Relaxed surfaces of AsNaY2Ca2S4 (C2/m)

Miller indices refer to the conventional cell with roughly a = 13.3 Å, b = 4.0 Å, c = 9.8 Å, beta = 119.5°. A slab's termination, or an adsorbate's site, needn't be the most stable one. Unless it was free, the lattice is the bulk crystal's, which may come from another functional.

A (31-2) slab (4 As, 8 Ca, 4 Na, 16 S and 8 Y atoms), relaxed in r2SCAN+rVV10:
40
Lattice="8.9693 0 0 0.0772 9.0058 0 0 0 23.9591" pbc="T T F"
As 2.713 0.862 7.635
S 4.503 4.407 7.605
S 8.026 2.526 7.662
Ca 1.789 3.639 7.741
Na 7.211 5.35 7.74
S 0.982 6.348 7.687
Ca 3.696 7.09 7.78
S 6.374 8.218 7.787
Y 0.107 8.949 7.825
Y 5.358 1.88 7.856
Y 2.67 0.975 10.519
S 5.357 1.711 10.524
Ca 8.075 2.793 10.538
S 1.806 3.553 10.522
Na 4.52 4.511 10.535
Ca 0.981 6.203 10.521
Y 6.372 8.007 10.538
S 7.247 5.455 10.604
S 3.684 7.296 10.634
As 0.08 8.992 10.582
S 2.663 0.837 13.325
Y 8.944 0.126 13.421
Ca 5.366 1.93 13.439
S 8.069 2.677 13.355
Na 1.827 3.622 13.424
S 4.541 4.58 13.437
Ca 7.242 5.339 13.421
S 0.99 6.422 13.435
Y 3.677 7.158 13.44
As 6.344 8.147 13.377
Y 0.989 6.252 16.103
Y 6.317 8.19 16.134
Ca 2.652 1.043 16.18
Na 8.105 2.783 16.219
Ca 4.558 4.494 16.218
S 9.019 8.92 16.172
S 5.365 1.785 16.272
S 7.29 5.607 16.297
As 3.634 7.271 16.324
S 1.844 3.726 16.354

A (101) slab (4 As, 8 Ca, 4 Na, 16 S and 8 Y atoms), relaxed in r2SCAN+rVV10:
40
Lattice="4.0177 0 0 0 20.1436 0 0 0 24.0049" pbc="T T F"
As 0 8.141 7.604
S 0 12.028 7.627
Na 2.009 18.115 7.637
Ca 2.009 2.041 7.747
S 0 16.042 7.706
S 0 0.185 7.78
S 0 4.238 7.773
Ca 2.009 14.215 7.823
Y 2.009 6.176 7.871
Y 2.009 10.204 7.93
Ca 0 16.218 10.418
Y 0 0.073 10.464
S 2.009 6.092 10.531
Na 0 12.237 10.519
As 2.009 2.133 10.613
S 2.009 10.118 10.568
S 2.009 14.229 10.635
Y 0 4.09 10.707
Ca 0 8.174 10.654
S 2.009 18.329 10.672
S 0 0.061 13.333
Y 2.009 14.3 13.298
S 0 4.162 13.37
S 0 8.273 13.437
Ca 2.009 10.217 13.351
As 0 16.258 13.392
Na 2.009 6.153 13.486
S 0 12.299 13.474
Y 2.009 18.318 13.54
Ca 2.009 2.173 13.587
Y 0 8.187 16.075
Y 0 12.215 16.134
Ca 0 4.175 16.182
S 2.009 14.153 16.232
S 2.009 18.205 16.225
S 2.009 2.349 16.299
Ca 0 16.35 16.258
Na 0 0.276 16.368
S 2.009 6.362 16.378
As 2.009 10.249 16.401

A (001) slab (4 As, 8 Ca, 4 Na, 16 S and 8 Y atoms), relaxed in r2SCAN+rVV10:
40
Lattice="6.9402 0 0 2.3258 7.6914 0 0 0 32.519" pbc="T T F"
Na 5.009 0.597 7.815
S 7.066 2.044 8.596
S 8.195 5.927 8.597
Ca 2.256 3.538 9.356
Ca 3.453 7.323 9.411
S 3.515 1.042 10.225
S 4.643 4.885 10.343
Y 5.84 2.452 10.955
Y 6.985 6.261 10.964
As 6.926 0.006 11.991
As 8.1 3.844 11.976
Y 2.287 1.405 12.899
Y 3.459 5.252 12.896
S 4.608 2.795 13.538
S 5.775 6.657 13.54
Ca 5.767 0.353 14.627
Ca 6.932 4.201 14.624
S 1.171 1.747 15.333
S 2.329 5.59 15.345
Na 3.522 3.133 16.258
Na 4.681 6.978 16.261
S 4.706 0.673 17.186
S 5.873 4.522 17.174
Ca 7.05 2.067 17.892
Ca 8.211 5.911 17.895
S 2.428 3.454 18.979
S 3.595 7.317 18.981
Y 3.59 1.015 19.62
Y 4.744 4.859 19.623
As 5.891 2.414 20.528
As 7.043 6.267 20.543
Y 1.218 3.85 21.555
Y 2.363 7.659 21.564
S 3.56 5.227 22.176
S 2.362 1.378 22.294
Ca 4.75 2.789 23.108
Ca 5.947 6.573 23.163
S 5.751 0.376 23.923
S 6.948 4.184 23.922
Na 0.868 1.823 24.704

A (201) slab (6 As, 12 Ca, 6 Na, 24 S and 12 Y atoms), relaxed in r2SCAN+rVV10:
60
Lattice="8.0353 0 0 2.0088 14.4202 0 0 0 27.1986" pbc="T T F"
Na 8.035 3.959 7.569
S 1.982 2.307 8.075
S 6.052 2.306 8.075
Ca 4.017 0.625 8.499
Ca 8.036 0.55 8.57
S 4.02 12.849 8.767
S 8.033 12.849 8.765
Y 2.007 11.132 9.41
Y 6.028 11.14 9.414
As 4.018 9.066 9.494
As 8.034 9.057 9.497
Y 2.022 7.201 10.15
Y 6.013 7.201 10.149
S 8.035 5.296 10.369
S 4.017 5.327 10.503
Ca 2.032 3.124 10.637
Ca 6.003 3.124 10.637
S 4.017 1.219 11.273
S 8.035 1.233 11.306
Na 4.02 13.66 11.548
Na 8.033 13.661 11.547
S 2.008 11.589 12.012
S 6.027 11.59 12.017
Ca 4.017 9.709 12.48
Ca 8.036 9.706 12.48
S 2.002 7.639 12.778
S 6.033 7.64 12.777
Y 4.018 5.728 13.321
Y 8.035 5.721 13.316
As 2.006 3.762 13.599
As 6.029 3.762 13.599
Y 4.018 1.796 13.877
Y 8.035 1.803 13.882
S 4.011 14.304 14.421
S 8.042 14.305 14.421
Ca 2.009 12.238 14.719
Ca 6.027 12.235 14.719
S 4.018 10.354 15.182
S 8.036 10.355 15.187
Na 2.012 8.283 15.651
Na 6.024 8.284 15.651
S 4.018 6.305 15.925
S 8.036 6.291 15.893
Ca 2.032 4.4 16.562
Ca 6.003 4.4 16.562
S 4.018 2.196 16.695
S 8.036 2.228 16.829
Y 2.022 0.323 17.049
Y 6.013 0.323 17.049
As 2.01 12.887 17.702
As 6.026 12.878 17.705
Y 4.016 10.804 17.785
Y 8.037 10.812 17.788
S 2.012 9.095 18.433
S 6.024 9.095 18.431
Ca 8.035 6.974 18.629
Ca 4.018 6.899 18.699
S 1.983 5.217 19.124
S 6.053 5.217 19.124
Na 8.036 3.565 19.63
